Relaxed point defects in HgSrO2 (R-3m)

Each is one defect in a periodic cell, named by the atoms that it adds and removes. Nearby atoms may have rearranged, and its site needn't be the most stable one. Unless it was free, the lattice is the bulk crystal's, which may come from another functional.

One O vacancy (Hg12O23Sr12, charge +2), relaxed in r2SCAN:
47
Lattice="-7.6681 2.2136 -6.3525 -1.917 -7.7475 -6.3525 -9.5851 1.1068 6.3525" pbc="T T T"
Sr -9.53 -3.101 -9.367
O -7.72 -4.456 -8.351
O -11.375 -4.419 -8.404
O -15.29 -4.407 -8.324
O -9.582 -0.922 -8.186
Hg -15.356 -4.401 -6.355
Hg -11.358 -4.372 -6.42
Hg -7.655 -4.419 -6.359
Hg -13.387 -1.088 -6.312
Hg -9.614 -1.157 -6.185
O -3.744 -4.471 -4.372
O -15.386 -4.415 -4.373
O -7.583 -4.378 -4.385
O -11.376 -4.335 -4.447
O -5.744 -1.005 -4.372
O -13.405 -1.099 -4.334
O -9.583 -1.083 -4.231
O -11.48 2.204 -4.23
Sr -13.314 -5.38 -3.43
Sr -3.892 -2.247 -3.286
Sr -9.514 -5.493 -3.154
Sr -15.331 -2.209 -3.155
Sr -5.717 -5.503 -3.128
Sr -11.515 -2.225 -3.096
Sr -7.625 -2.199 -3.129
Sr -13.435 1.101 -3.095
Sr -5.534 1.046 -3.013
Sr -9.701 1.039 -2.943
O -13.449 -3.386 -1.981
O -9.545 -3.29 -1.973
O -15.408 0.009 -1.98
O -7.598 0.106 -2.049
O -5.691 -3.284 -1.943
O -11.556 -0.031 -1.874
O -3.673 -0.088 -1.832
Hg -1.474 -0.85 -1.158
Hg -7.548 0.095 -0.065
Hg -13.385 -3.381 -0.005
Hg -9.573 -3.35 -0.005
Hg -15.371 0.063 -0.004
Hg -11.55 -0.028 0.1
Hg -3.895 0.002 0.169
O -7.523 0.061 1.907
O -9.599 -3.369 1.978
O -11.496 0.004 2.078
Sr -9.399 -1.093 2.923
O -9.506 1.153 4.27

One O vacancy (Hg12O23Sr12, charge +1, atomic moments summing to 0.7 μB), loosely relaxed in r2SCAN:
47
Lattice="-7.6681 2.2136 -6.3525 -1.917 -7.7475 -6.3525 -9.5851 1.1068 6.3525" pbc="T T T"
Sr -9.576 -3.172 -9.432
O -7.729 -4.462 -8.388
O -11.437 -4.443 -8.376
O -15.306 -4.436 -8.347
O -9.574 -1.047 -8.306
Hg -15.339 -4.439 -6.369
Hg -11.446 -4.441 -6.386
Hg -7.689 -4.439 -6.397
Hg -9.576 -1.039 -6.323
Hg -7.967 2.045 -6.246
O -15.37 -4.444 -4.386
O -11.469 -4.441 -4.407
O -7.638 -4.409 -4.419
O -3.783 -4.449 -4.386
O -13.428 -1.112 -4.399
O -5.745 -1.051 -4.387
O -9.578 -1.051 -4.347
Sr -13.397 -5.521 -3.219
Sr -9.542 -5.508 -3.168
Sr -5.736 -5.53 -3.193
Sr -15.341 -2.218 -3.198
Sr -11.523 -2.236 -3.2
Sr -7.657 -2.202 -3.193
Sr -3.834 -2.213 -3.202
Sr -13.449 1.101 -3.2
Sr -5.619 1.04 -3.079
Sr -9.71 1.036 -3.032
O -13.439 -3.336 -1.995
O -9.579 -3.288 -1.995
O -5.743 -3.315 -2.005
O -15.36 -0.01 -1.995
O -11.573 -0.04 -1.961
O -3.776 -0.019 -1.954
O -7.651 0.066 -2.022
Hg -13.4 -3.334 -0.017
Hg -9.596 -3.316 -0.017
Hg -5.756 -3.321 -0.024
Hg -15.339 0.025 -0.017
Hg -11.546 -0.026 0.018
Hg -3.771 -0.025 0.029
Hg -7.652 0.056 -0.032
O -7.664 0.036 1.947
O -9.614 -3.343 1.965
O -11.499 0.001 1.991
O -3.782 -0.022 2.005
Sr -9.563 -1.095 3.134
O -9.56 1.122 4.396

One Hg vacancy (Hg11O24Sr12, charge -2), relaxed in r2SCAN:
47
Lattice="-7.6681 2.2136 -6.3525 -1.917 -7.7475 -6.3525 -9.5851 1.1068 6.3525" pbc="T T T"
O -9.568 -5.526 -10.569
Sr -9.575 -3.403 -9.639
O -15.319 -4.438 -8.327
O -11.555 -4.392 -8.329
O -7.612 -4.395 -8.32
O -9.625 -1.141 -8.335
Hg -11.531 -4.373 -6.355
Hg -9.59 -1.108 -6.362
Hg -15.33 -4.423 -6.347
Hg -7.647 -4.416 -6.346
O -15.282 -4.41 -4.374
O -11.504 -4.362 -4.381
O -7.688 -4.441 -4.368
O -3.876 -4.41 -4.378
O -5.756 -1.154 -4.378
O -13.388 -1.09 -4.376
O -9.583 -1.128 -4.382
Sr -9.485 1.163 -3.276
Sr -5.816 1.155 -3.287
Sr -5.771 -5.543 -3.192
Sr -15.327 -2.21 -3.195
Sr -11.483 -2.199 -3.162
Sr -7.685 -2.228 -3.194
Sr -3.841 -2.218 -3.161
Sr -13.397 1.116 -3.163
Sr -13.35 -5.583 -3.069
Sr -9.685 -5.592 -3.08
O -13.412 -3.274 -1.977
O -9.585 -3.3 -1.975
O -5.78 -3.337 -1.978
O -7.664 -0.065 -1.977
O -15.292 -0.018 -1.978
O -11.48 0.013 -1.987
O -3.884 -0.017 -1.982
Hg -13.422 -3.313 -0.001
Hg -9.577 -3.32 0.006
Hg -5.75 -3.32 -0.001
Hg -7.636 -0.054 -0.003
Hg -15.331 -0.007 -0.002
Hg -11.522 -0.012 -0.01
Hg -3.838 -0.004 -0.009
O -9.542 -3.286 1.978
O -11.556 -0.033 1.964
O -7.611 -0.036 1.971
O -3.85 0.011 1.971
Sr -9.592 -1.023 3.283
O -9.6 1.098 4.214

One Hg vacancy (Hg11O24Sr12, charge -1, atomic moments summing to 0.8 μB), relaxed in r2SCAN:
47
Lattice="-7.6681 2.2136 -6.3525 -1.917 -7.7475 -6.3525 -9.5851 1.1068 6.3525" pbc="T T T"
O -9.589 -5.538 -10.66
Sr -9.581 -3.357 -9.613
O -15.317 -4.433 -8.33
O -11.512 -4.418 -8.334
O -7.658 -4.421 -8.34
O -9.609 -1.136 -8.334
Hg -15.324 -4.427 -6.351
Hg -11.509 -4.413 -6.354
Hg -7.664 -4.426 -6.362
Hg -9.591 -1.116 -6.358
O -15.298 -4.421 -4.375
O -11.504 -4.414 -4.374
O -7.672 -4.431 -4.381
O -3.853 -4.41 -4.377
O -13.4 -1.097 -4.377
O -9.588 -1.125 -4.378
O -5.744 -1.135 -4.378
Sr -5.78 1.127 -3.261
Sr -5.754 -5.539 -3.187
Sr -15.335 -2.214 -3.192
Sr -11.496 -2.212 -3.168
Sr -7.672 -2.215 -3.188
Sr -3.832 -2.213 -3.165
Sr -13.414 1.111 -3.169
Sr -9.547 1.127 -3.243
Sr -13.389 -5.554 -3.095
Sr -9.62 -5.554 -3.112
O -13.425 -3.292 -1.978
O -9.58 -3.3 -1.979
O -5.767 -3.33 -1.98
O -15.314 -0.019 -1.979
O -11.495 0.004 -1.976
O -7.664 -0.013 -1.982
O -3.872 -0.006 -1.981
Hg -13.423 -3.311 -0.001
Hg -9.578 -3.312 0.001
Hg -5.75 -3.321 -0.002
Hg -15.329 -0.01 -0.002
Hg -11.504 -0.002 0.005
Hg -7.659 -0.014 -0.002
Hg -3.844 -0.001 -0.005
O -9.56 -3.294 1.977
O -11.511 -0.007 1.984
O -7.655 -0.009 1.978
O -3.849 0.005 1.974
Sr -9.587 -1.072 3.256
O -9.58 1.11 4.307

One interstitial O atom (Hg12O25Sr12, charge -1, atomic moments summing to 0.8 μB), loosely relaxed in r2SCAN:
49
Lattice="-7.6681 2.2136 -6.3525 -1.917 -7.7475 -6.3525 -9.5851 1.1068 6.3525" pbc="T T T"
Hg -9.556 -5.521 -12.663
O -9.546 -5.515 -10.687
Sr -9.595 -3.321 -9.486
O -9.639 -1.074 -8.368
O -15.35 -4.452 -8.297
O -11.512 -4.464 -8.295
O -7.661 -4.426 -8.287
Hg -3.851 -4.532 -6.35
Hg -9.627 -1.091 -6.387
Hg -5.856 -1.075 -6.351
Hg -15.344 -4.457 -6.318
Hg -11.5 -4.454 -6.317
Hg -7.655 -4.423 -6.31
O -13.418 -1.109 -4.403
O -9.613 -1.121 -4.404
O -3.848 -4.62 -4.348
O -15.34 -4.438 -4.342
O -11.477 -4.41 -4.34
O -7.669 -4.432 -4.332
O -5.93 -1.028 -4.349
Sr -3.831 -2.213 -3.45
Sr -5.753 -5.565 -3.156
Sr -7.695 -2.207 -3.153
Sr -9.573 1.109 -3.217
Sr -13.406 -5.532 -3.133
Sr -9.586 -5.538 -3.145
Sr -15.327 -2.213 -3.143
Sr -11.523 -2.199 -3.137
Sr -13.413 1.076 -3.134
Sr -5.755 1.094 -3.132
O -13.432 -3.351 -2
O -5.732 -3.312 -2.016
O -3.831 -0.067 -2.015
O -15.37 -0.001 -1.999
O -11.424 0.04 -2.025
O -9.614 -3.325 -1.945
O -7.703 0.005 -1.942
Hg -9.613 -3.318 0.034
Hg -5.726 -3.307 -0.036
Hg -3.839 -0.05 -0.034
Hg -7.688 0.009 0.036
Hg -11.359 0.076 -0.029
O -13.285 -1.005 0.353
O -3.857 -0.024 1.95
O -9.591 -3.326 2.01
O -7.636 0.007 2.013
O -11.3 0.11 1.965
Sr -9.574 -1.102 3.217
O -9.566 1.114 4.418

One interstitial Sr atom (Hg12O24Sr13, charge +1, atomic moments summing to 0.8 μB), relaxed in r2SCAN:
49
Lattice="-7.6681 2.2136 -6.3525 -1.917 -7.7475 -6.3525 -9.5851 1.1068 6.3525" pbc="T T T"
Hg -9.53 -5.502 -12.61
O -9.502 -5.487 -10.625
Sr -9.537 -3.31 -9.39
O -15.354 -4.437 -8.268
O -11.525 -4.401 -8.283
O -9.587 -1.087 -8.284
O -7.413 -4.282 -8.004
Hg -8.765 -5.061 -6.373
Hg -15.336 -4.432 -6.29
Hg -11.609 -4.395 -6.292
Hg -9.561 -1.087 -6.306
Sr -6.159 -3.556 -6.04
O -7.582 -4.378 -4.445
O -3.869 -4.419 -4.427
O -13.384 -1.088 -4.377
O -5.76 -1.143 -4.426
O -15.341 -4.433 -4.308
O -11.545 -4.407 -4.307
O -9.53 -1.082 -4.332
Sr -15.292 -2.189 -3.243
Sr -11.467 -2.182 -3.178
Sr -13.375 1.122 -3.179
Sr -13.399 -5.544 -3.13
Sr -9.573 -5.527 -3.147
Sr -3.796 -2.192 -3.121
Sr -9.548 1.127 -3.127
Sr -5.767 -5.568 -3.049
Sr -7.704 -2.212 -3.049
Sr -5.716 1.142 -3.036
O -5.726 -3.307 -1.984
O -11.476 0.016 -1.951
O -13.34 -3.31 -1.947
O -9.603 -3.331 -1.915
O -7.656 -0.034 -1.931
O -3.818 -0.013 -1.932
O -15.287 0.063 -1.946
Hg -12.926 -3.489 -0.007
Hg -5.718 -3.302 -0.003
Hg -11.477 0.014 0.026
Hg -3.804 0.01 0.047
Hg -15.233 0.511 -0.006
Hg -9.589 -3.318 0.064
Hg -7.693 -0.111 0.061
O -9.592 -3.323 2.045
O -11.489 0.006 2.006
O -7.672 -0.049 2.045
O -3.784 0.034 2.02
Sr -9.583 -1.086 3.223
O -9.562 1.12 4.467

O in place of one Sr atom (Hg12O25Sr11, charge -2), loosely relaxed in r2SCAN:
48
Lattice="-7.6681 2.2136 -6.3525 -1.917 -7.7475 -6.3525 -9.5851 1.1068 6.3525" pbc="T T T"
O -9.547 -5.516 -10.595
Sr -9.531 -3.302 -9.524
O -11.421 -4.426 -8.46
O -7.616 -4.399 -8.406
O -9.601 -1.151 -8.347
O -14.865 -4.607 -8.203
Hg -11.658 -4.293 -6.505
Hg -7.482 -4.321 -6.441
Hg -9.574 -1.111 -6.376
Hg -15.158 -4.461 -6.282
Hg -13.364 -1.078 -6.313
Hg -8.047 1.996 -6.119
O -11.966 -4.111 -4.596
O -7.277 -4.204 -4.51
O -3.739 -4.388 -4.372
O -9.539 -1.064 -4.403
O -5.669 -1.048 -4.371
O -15.371 -4.375 -4.319
O -13.339 -1.058 -4.339
Sr -13.379 -5.506 -3.24
Sr -5.726 -5.503 -3.21
Sr -11.441 -2.252 -3.183
Sr -15.263 -2.174 -3.213
Sr -7.627 -2.213 -3.207
Sr -3.802 -2.197 -3.161
Sr -5.707 1.14 -3.169
Sr -13.42 1.18 -3.178
Sr -9.612 1.088 -3.1
O -7.626 0.064 -2.102
O -13.398 -3.324 -1.963
O -15.328 0.016 -1.962
O -11.537 -0.021 -2.012
O -3.877 0.006 -1.995
O -5.706 -3.299 -1.945
O -9.511 -2.827 -1.853
Hg -7.629 -0.199 -0.147
Hg -13.368 -3.3 0.008
Hg -15.292 0.03 0.01
Hg -11.529 -0.017 -0.04
Hg -3.829 0.008 -0.024
Hg -9.527 -3.154 0.069
O -7.625 -0.543 1.767
O -11.527 -0.018 1.936
O -3.771 0.013 1.949
O -9.554 -3.379 2.032
Sr -9.541 -1.088 3.117
O -9.318 1.257 3.914
O -10.452 0.612 4.681

O in place of one Sr atom (Hg12O25Sr11, charge -4), relaxed in r2SCAN:
48
Lattice="-7.6681 2.2136 -6.3525 -1.917 -7.7475 -6.3525 -9.5851 1.1068 6.3525" pbc="T T T"
O -9.516 -5.477 -10.689
Sr -9.539 -3.315 -9.428
O -11.43 -4.428 -8.314
O -7.595 -4.424 -8.312
O -9.544 -1.109 -8.282
O -15.154 -4.56 -8.248
Hg -15.215 -4.457 -6.295
Hg -11.572 -4.292 -6.317
Hg -7.452 -4.325 -6.342
Hg -9.531 -1.081 -6.306
Hg -7.704 2.136 -6.314
Hg -3.793 -4.46 -6.215
Hg -13.5 -0.956 -6.121
O -7.229 -4.173 -4.41
O -11.83 -3.923 -4.408
O -15.248 -4.388 -4.314
O -9.515 -1.038 -4.328
O -5.672 -1.05 -4.339
O -3.796 -4.447 -4.232
O -17.232 -1.23 -4.191
O -13.257 -1.132 -4.146
Sr -13.169 -5.628 -3.363
Sr -13.432 1.154 -3.254
Sr -5.646 1.151 -3.165
Sr -15.217 -2.179 -3.13
Sr -7.608 -2.15 -3.081
Sr -9.515 1.14 -3.086
Sr -5.756 -5.507 -3.022
Sr -11.407 -2.159 -2.964
Sr -3.885 -2.249 -2.989
O -7.488 0.094 -2.085
O -3.764 0.041 -1.956
O -11.492 0.145 -1.955
O -15.323 0.059 -1.947
O -13.378 -3.383 -1.839
O -5.809 -3.292 -1.778
O -9.45 -2.809 -1.725
Hg -8.139 0.308 -0.134
Hg -11.596 0.019 0.049
Hg -15.275 0.059 0.031
Hg -3.77 0.073 0.019
Hg -9.406 -3.122 0.208
O -9.593 1.007 1.183
O -7.436 -1.269 1.345
O -11.819 -0.202 2.028
O -3.749 0.086 1.999
Sr -9.472 -0.985 2.877
O -9.76 0.868 4.452

O in place of one Sr atom (Hg12O25Sr11, charge -1, atomic moments summing to 0.9 μB), loosely relaxed in r2SCAN:
48
Lattice="-7.6681 2.2136 -6.3525 -1.917 -7.7475 -6.3525 -9.5851 1.1068 6.3525" pbc="T T T"
O -9.568 -5.529 -10.626
Sr -9.557 -3.306 -9.467
O -11.439 -4.46 -8.419
O -7.657 -4.421 -8.36
O -9.562 -1.059 -8.35
O -14.981 -4.589 -8.215
Hg -11.587 -4.388 -6.456
Hg -7.523 -4.345 -6.391
Hg -9.562 -1.083 -6.373
Hg -15.27 -4.429 -6.3
Hg -13.389 -1.09 -6.299
Hg -7.803 2.133 -6.195
O -11.854 -4.233 -4.53
O -7.303 -4.218 -4.466
O -3.74 -4.417 -4.37
O -9.555 -1.082 -4.404
O -5.694 -1.033 -4.367
O -15.449 -4.353 -4.328
O -17.24 -1.238 -4.335
O -13.388 -1.087 -4.322
Sr -13.506 -5.486 -3.356
Sr -5.754 -5.516 -3.172
Sr -11.457 -2.271 -3.18
Sr -7.654 -2.229 -3.167
Sr -3.835 -2.217 -3.189
Sr -13.441 1.171 -3.172
Sr -15.295 -2.19 -3.146
Sr -9.645 1.07 -3.121
Sr -5.725 1.118 -3.107
O -10.917 -6.295 -2.599
O -7.667 0.066 -2.054
O -13.406 -3.411 -1.966
O -11.566 -0.043 -2.003
O -3.78 -0.008 -1.996
O -15.409 0.057 -1.964
O -5.702 -3.295 -1.928
O -9.551 -2.958 -1.873
Hg -7.675 -0.083 -0.089
Hg -13.373 -3.356 0.01
Hg -9.552 -3.272 0.045
Hg -11.534 -0.022 -0.035
Hg -3.8 0.003 -0.02
Hg -15.344 0.057 0.013
O -7.671 -0.376 1.84
O -11.508 -0.007 1.947
O -3.794 0.007 1.95
Sr -9.584 -1.204 2.999
O -10.004 0.869 4.499

O in place of one Sr atom (Hg12O25Sr11, charge -3, atomic moments summing to 0.9 μB), loosely relaxed in r2SCAN:
48
Lattice="-7.6681 2.2136 -6.3525 -1.917 -7.7475 -6.3525 -9.5851 1.1068 6.3525" pbc="T T T"
O -9.505 -5.488 -10.665
Sr -9.528 -3.323 -9.446
O -11.399 -4.469 -8.332
O -7.605 -4.424 -8.315
O -9.547 -1.102 -8.312
O -15.096 -4.515 -8.195
Hg -11.59 -4.292 -6.354
Hg -7.473 -4.364 -6.344
Hg -9.532 -1.082 -6.336
Hg -7.71 2.139 -6.285
Hg -15.2 -4.411 -6.246
Hg -3.786 -4.43 -6.231
Hg -13.426 -1.03 -6.176
O -11.907 -3.947 -4.46
O -7.262 -4.248 -4.41
O -9.527 -1.069 -4.358
O -15.262 -4.358 -4.269
O -3.771 -4.419 -4.252
O -5.702 -1.076 -4.343
O -17.218 -1.218 -4.231
O -13.331 -1.029 -4.199
Sr -13.221 -5.569 -3.253
Sr -5.647 1.145 -3.174
Sr -5.721 -5.52 -3.057
Sr -15.243 -2.172 -3.105
Sr -7.632 -2.22 -3.114
Sr -9.509 1.117 -3.144
Sr -13.394 1.212 -3.142
Sr -3.875 -2.221 -3.024
Sr -11.438 -2.146 -3.029
O -7.475 0.031 -2.089
O -13.376 -3.343 -1.855
O -15.324 0.083 -1.948
O -11.467 0.131 -1.937
O -3.777 0.05 -1.941
O -5.768 -3.321 -1.811
O -9.51 -2.824 -1.759
Hg -8.129 0.341 -0.208
Hg -15.301 0.058 0.031
Hg -3.781 0.064 0.031
Hg -11.579 0.061 0.061
Hg -9.497 -3.167 0.161
O -9.321 0.819 1.317
O -7.428 -1.159 1.389
O -11.801 -0.061 2.033
O -3.753 0.056 2.011
Sr -9.532 -1.022 2.991
O -9.802 0.873 4.489

O in place of one Sr atom (Hg12O25Sr11, charge +1, atomic moments summing to 0.9 μB), loosely relaxed in r2SCAN:
48
Lattice="-7.6681 2.2136 -6.3525 -1.917 -7.7475 -6.3525 -9.5851 1.1068 6.3525" pbc="T T T"
O -9.58 -5.567 -10.769
Sr -9.581 -3.292 -9.49
O -11.425 -4.509 -8.466
O -7.693 -4.432 -8.402
O -9.515 -1.047 -8.325
O -14.873 -4.634 -8.16
Hg -11.708 -4.368 -6.527
Hg -7.58 -4.399 -6.435
Hg -15.211 -4.481 -6.25
Hg -9.553 -1.145 -6.347
Hg -5.759 -1.083 -6.333
O -12.098 -4.157 -4.633
O -7.412 -4.321 -4.496
O -3.754 -4.401 -4.371
O -9.586 -1.218 -4.368
O -13.451 -1.073 -4.367
O -5.736 -1.117 -4.356
O -15.445 -4.376 -4.298
Sr -5.729 -5.547 -3.254
Sr -7.617 -2.282 -3.267
Sr -11.59 -2.234 -3.28
Sr -13.495 -5.465 -3.202
Sr -3.815 -2.213 -3.165
Sr -9.617 1.029 -3.222
Sr -15.335 -2.161 -3.146
Sr -13.397 1.121 -3.141
Sr -5.774 1.073 -3.132
O -9.868 -5.32 -2.298
O -7.701 -0.087 -2.054
O -11.138 -5.951 -1.992
O -9.929 -3.886 -1.998
O -13.455 -3.297 -1.965
O -5.759 -3.336 -1.973
O -3.816 -0.004 -1.984
O -15.387 0.069 -1.956
O -11.449 -0.128 -1.95
Hg -7.663 -0.182 -0.084
Hg -11.288 -6.361 0.025
Hg -9.704 -3.557 0.021
Hg -13.413 -3.281 0.009
Hg -5.77 -3.313 0.006
Hg -11.459 -0.016 0.027
Hg -3.832 -0.026 -0.008
O -9.589 -3.262 1.95
O -7.628 -0.35 1.857
O -3.822 -0.045 1.961
O -11.468 0.062 2.015
Sr -9.547 -1.067 3.116

O in place of one Hg atom (Hg11O25Sr12, charge +2), loosely relaxed in r2SCAN:
48
Lattice="-7.6681 2.2136 -6.3525 -1.917 -7.7475 -6.3525 -9.5851 1.1068 6.3525" pbc="T T T"
O -9.521 -5.516 -11.228
Sr -9.599 -3.278 -9.579
O -11.462 -4.452 -8.367
O -7.725 -4.455 -8.435
O -15.352 -4.415 -8.377
O -9.582 -1.115 -8.37
Hg -11.48 -4.484 -6.379
Hg -15.344 -4.425 -6.399
Hg -7.693 -4.435 -6.448
Hg -9.595 -1.125 -6.388
O -8.266 1.942 -6.073
O -7.643 -4.407 -4.465
O -11.502 -4.494 -4.386
O -15.334 -4.432 -4.418
O -3.829 -4.427 -4.415
O -13.422 -1.105 -4.413
O -9.593 -1.101 -4.411
O -5.751 -1.097 -4.415
Sr -9.483 -5.47 -3.264
Sr -13.489 -5.485 -3.231
Sr -5.744 -5.53 -3.209
Sr -15.341 -2.212 -3.216
Sr -11.51 -2.215 -3.211
Sr -7.665 -2.2 -3.207
Sr -3.837 -2.211 -3.222
Sr -13.43 1.106 -3.213
Sr -9.65 1.076 -3.191
Sr -5.721 1.079 -3.231
O -13.422 -3.336 -2.013
O -9.586 -3.334 -2.019
O -5.749 -3.314 -2.012
O -15.351 0.006 -2.014
O -11.519 -0.004 -1.967
O -3.84 0.015 -2.02
O -7.674 0.059 -2.015
Hg -13.424 -3.32 -0.037
Hg -9.591 -3.32 -0.041
Hg -5.751 -3.316 -0.036
Hg -15.344 0.007 -0.037
Hg -11.476 0.02 0.016
Hg -3.863 0.01 -0.038
Hg -7.713 0.058 -0.026
O -9.594 -3.306 1.939
O -3.839 -0.002 1.939
O -11.441 0.039 2.007
O -7.735 0.04 1.967
Sr -9.583 -1.177 3.139
O -9.451 1.054 5.53

O in place of one Hg atom (Hg11O25Sr12, charge -2), loosely relaxed in r2SCAN:
48
Lattice="-7.6681 2.2136 -6.3525 -1.917 -7.7475 -6.3525 -9.5851 1.1068 6.3525" pbc="T T T"
O -10.608 -4.936 -11.312
O -9.403 -5.628 -10.753
Sr -9.605 -3.38 -9.724
O -11.492 -4.43 -8.361
O -7.658 -4.422 -8.366
O -9.607 -1.17 -8.386
O -15.279 -4.441 -8.33
Hg -11.481 -4.402 -6.385
Hg -7.648 -4.423 -6.388
Hg -13.418 -1.115 -6.359
Hg -9.573 -1.13 -6.413
Hg -15.301 -4.439 -6.35
O -15.26 -4.444 -4.374
O -11.466 -4.371 -4.41
O -7.644 -4.432 -4.41
O -3.905 -4.298 -4.381
O -13.393 -1.117 -4.381
O -9.566 -1.13 -4.431
O -5.735 -1.117 -4.375
Sr -9.523 1.172 -3.362
Sr -5.722 -5.556 -3.229
Sr -15.315 -2.245 -3.195
Sr -11.469 -2.211 -3.187
Sr -7.664 -2.227 -3.223
Sr -3.822 -2.187 -3.159
Sr -13.42 1.091 -3.153
Sr -5.73 1.12 -3.238
Sr -13.287 -5.597 -3.064
Sr -9.633 -5.61 -3.126
O -13.377 -3.301 -1.984
O -9.558 -3.306 -2.017
O -5.769 -3.333 -1.984
O -15.31 -0.061 -1.976
O -11.446 0.013 -2.026
O -7.653 -0.022 -2.038
O -3.837 0.018 -1.975
Hg -7.624 -0.047 -0.059
Hg -13.404 -3.318 -0.001
Hg -9.555 -3.35 -0.038
Hg -15.326 -0.009 0
Hg -11.489 -0.01 -0.044
Hg -3.817 0.013 0.007
O -9.523 -3.341 1.935
O -7.599 -0.066 1.915
O -11.534 -0.031 1.93
O -3.957 -0.013 1.98
Sr -9.569 -1.054 3.225
O -9.525 1.055 4.151

O in place of one Hg atom (Hg11O25Sr12, charge +1, atomic moments summing to 0.9 μB), loosely relaxed in r2SCAN:
48
Lattice="-7.6681 2.2136 -6.3525 -1.917 -7.7475 -6.3525 -9.5851 1.1068 6.3525" pbc="T T T"
O -9.528 -5.514 -11.231
Sr -9.602 -3.281 -9.586
O -11.463 -4.454 -8.367
O -7.732 -4.461 -8.435
O -15.359 -4.419 -8.381
O -9.584 -1.12 -8.367
Hg -11.481 -4.479 -6.377
Hg -15.355 -4.423 -6.403
Hg -7.695 -4.438 -6.448
Hg -9.592 -1.124 -6.384
O -8.251 1.958 -6.094
O -7.646 -4.41 -4.463
O -11.498 -4.494 -4.382
O -15.335 -4.431 -4.421
O -3.827 -4.425 -4.414
O -13.423 -1.107 -4.408
O -9.584 -1.098 -4.405
O -5.749 -1.098 -4.412
Sr -9.481 -5.47 -3.268
Sr -13.495 -5.481 -3.236
Sr -5.739 -5.529 -3.204
Sr -15.342 -2.212 -3.213
Sr -11.511 -2.215 -3.211
Sr -7.662 -2.198 -3.201
Sr -3.838 -2.212 -3.214
Sr -13.431 1.106 -3.214
Sr -9.647 1.078 -3.193
Sr -5.727 1.078 -3.238
O -13.427 -3.339 -2.016
O -9.596 -3.339 -2.02
O -5.753 -3.317 -2.013
O -15.355 0.003 -2.014
O -11.516 -0.003 -1.963
O -3.844 0.018 -2.02
O -7.677 0.059 -2.013
Hg -13.421 -3.328 -0.038
Hg -9.596 -3.328 -0.042
Hg -5.752 -3.318 -0.034
Hg -15.348 0.011 -0.036
Hg -11.473 0.021 0.021
Hg -3.86 0.01 -0.036
Hg -7.709 0.054 -0.023
O -9.594 -3.305 1.94
O -3.832 0.003 1.944
O -11.434 0.041 2.013
O -7.734 0.042 1.972
Sr -9.582 -1.186 3.138
O -9.427 1.073 5.513

O in place of one Hg atom (Hg11O25Sr12, charge -1, atomic moments summing to 0.8 μB), loosely relaxed in r2SCAN:
48
Lattice="-7.6681 2.2136 -6.3525 -1.917 -7.7475 -6.3525 -9.5851 1.1068 6.3525" pbc="T T T"
O -10.47 -5.036 -11.434
O -9.385 -5.655 -10.784
Sr -9.576 -3.325 -9.688
O -11.456 -4.447 -8.411
O -7.686 -4.43 -8.372
O -9.594 -1.177 -8.387
O -15.297 -4.432 -8.324
Hg -11.461 -4.427 -6.426
Hg -7.674 -4.426 -6.389
Hg -9.571 -1.14 -6.411
Hg -15.319 -4.439 -6.344
O -15.296 -4.447 -4.366
O -11.473 -4.401 -4.447
O -7.658 -4.431 -4.409
O -3.874 -4.359 -4.395
O -13.406 -1.105 -4.388
O -9.568 -1.126 -4.431
O -5.728 -1.105 -4.371
Sr -9.568 1.106 -3.305
Sr -5.742 -5.543 -3.209
Sr -15.327 -2.226 -3.199
Sr -11.485 -2.222 -3.211
Sr -7.661 -2.221 -3.215
Sr -3.814 -2.212 -3.182
Sr -13.424 1.1 -3.161
Sr -5.677 1.077 -3.161
Sr -13.322 -5.571 -3.108
Sr -9.624 -5.575 -3.122
O -13.402 -3.297 -2.001
O -9.568 -3.296 -2.015
O -5.757 -3.325 -1.992
O -15.319 -0.041 -1.974
O -11.452 0.003 -2.023
O -7.667 0.001 -2.02
O -3.816 -0.013 -1.968
Hg -13.416 -3.303 -0.021
Hg -9.563 -3.314 -0.036
Hg -5.75 -3.32 -0.013
Hg -15.323 -0.002 0.002
Hg -11.48 -0.008 -0.039
Hg -7.652 -0.012 -0.036
Hg -3.823 -0.009 0.012
O -9.54 -3.304 1.941
O -11.51 -0.018 1.937
O -7.628 -0.024 1.941
O -3.903 -0.01 1.987
Sr -9.571 -1.051 3.235
O -9.554 1.091 4.26

Sr in place of one O atom (Hg12O23Sr13, charge +2), relaxed in r2SCAN:
48
Lattice="-7.6681 2.2136 -6.3525 -1.917 -7.7475 -6.3525 -9.5851 1.1068 6.3525" pbc="T T T"
Sr -9.588 -3.25 -9.615
O -15.31 -4.489 -8.358
O -11.456 -4.395 -8.366
O -7.712 -4.423 -8.369
O -9.676 -1.202 -8.324
Hg -15.372 -4.512 -6.376
Hg -7.684 -4.359 -6.381
Hg -3.901 -4.445 -6.367
Hg -11.419 -4.336 -6.381
Hg -9.767 -1.156 -6.362
Hg -13.425 -1.131 -6.353
Sr -7.653 0.559 -4.723
O -15.387 -4.541 -4.386
O -11.413 -4.356 -4.415
O -3.892 -4.374 -4.381
O -7.638 -4.349 -4.406
O -13.384 -1.144 -4.387
O -9.522 -0.878 -4.373
O -5.823 -0.913 -4.415
O -11.415 2.141 -4.212
Sr -15.331 -2.249 -3.26
Sr -13.544 1.096 -3.288
Sr -13.254 -5.593 -3.235
Sr -9.557 -5.568 -3.222
Sr -5.756 -5.52 -3.183
Sr -3.865 -2.252 -3.153
Sr -11.576 -2.272 -3.126
Sr -7.71 -2.331 -3.064
Sr -5.242 1.085 -2.715
Sr -10.03 1.069 -2.623
O -7.634 0.26 -2.293
O -13.488 -3.428 -2
O -9.615 -3.314 -1.967
O -5.794 -3.302 -1.976
O -15.322 -0.091 -2.02
O -11.868 -0.149 -1.858
O -3.507 -0.161 -1.794
Hg -7.642 0.135 -0.254
Hg -11.499 -5.801 -0.077
Hg -15.19 -0.067 -0.063
Hg -9.584 -3.299 0.024
Hg -11.747 -0.146 0.115
Hg -3.569 -0.124 0.179
O -7.674 0.016 1.709
O -9.552 -3.274 2.003
O -11.558 -0.078 2.061
Sr -9.586 -1.079 3.197
O -9.477 1.092 4.263
